Relaxed surfaces of MnRuSi (P-62m)

Miller indices refer to the conventional cell with roughly a = 6.3 Å, c = 3.6 Å. A slab's termination, or an adsorbate's site, needn't be the most stable one. Unless it was free, the lattice is the bulk crystal's, which may come from another functional.

A (0001) slab (12 Mn, 12 Ru and 12 Si atoms, net moment 52 μB), relaxed in r2SCAN with the first 18 atoms held:
36
Lattice="6.6548 0 0 -3.3274 5.7633 0 0 0 25.4629" pbc="T T F"
Si 0 0 10.365
Mn 2.628 0 10.365
Mn -1.314 2.276 10.365
Mn 2.013 3.487 10.365
Ru 4.876 0 11.943
Ru 0.89 1.541 11.943
Si 3.327 1.921 11.943
Si 0 3.842 11.943
Ru -2.438 4.223 11.943
Si 0 0 13.52
Mn 2.628 0 13.52
Mn -1.314 2.276 13.52
Mn 2.013 3.487 13.52
Ru 4.876 0 15.098
Ru 0.89 1.541 15.098
Si 3.327 1.921 15.098
Si 0 3.842 15.098
Ru -2.438 4.223 15.098
Si 0 0 7.077
Mn 2.563 0 7.313
Mn -1.282 2.22 7.313
Mn 2.046 3.543 7.313
Ru 4.889 0 8.751
Ru 0.883 1.529 8.751
Si 3.327 1.921 8.814
Si 0 3.842 8.814
Ru -2.444 4.234 8.751
Mn 2.602 0 16.69
Mn -1.301 2.253 16.69
Mn 2.026 3.51 16.69
Si 0 0 16.815
Ru 4.702 0 18.162
Ru 0.976 1.691 18.162
Ru -2.351 4.072 18.162
Si 3.327 1.921 18.312
Si 0 3.842 18.312
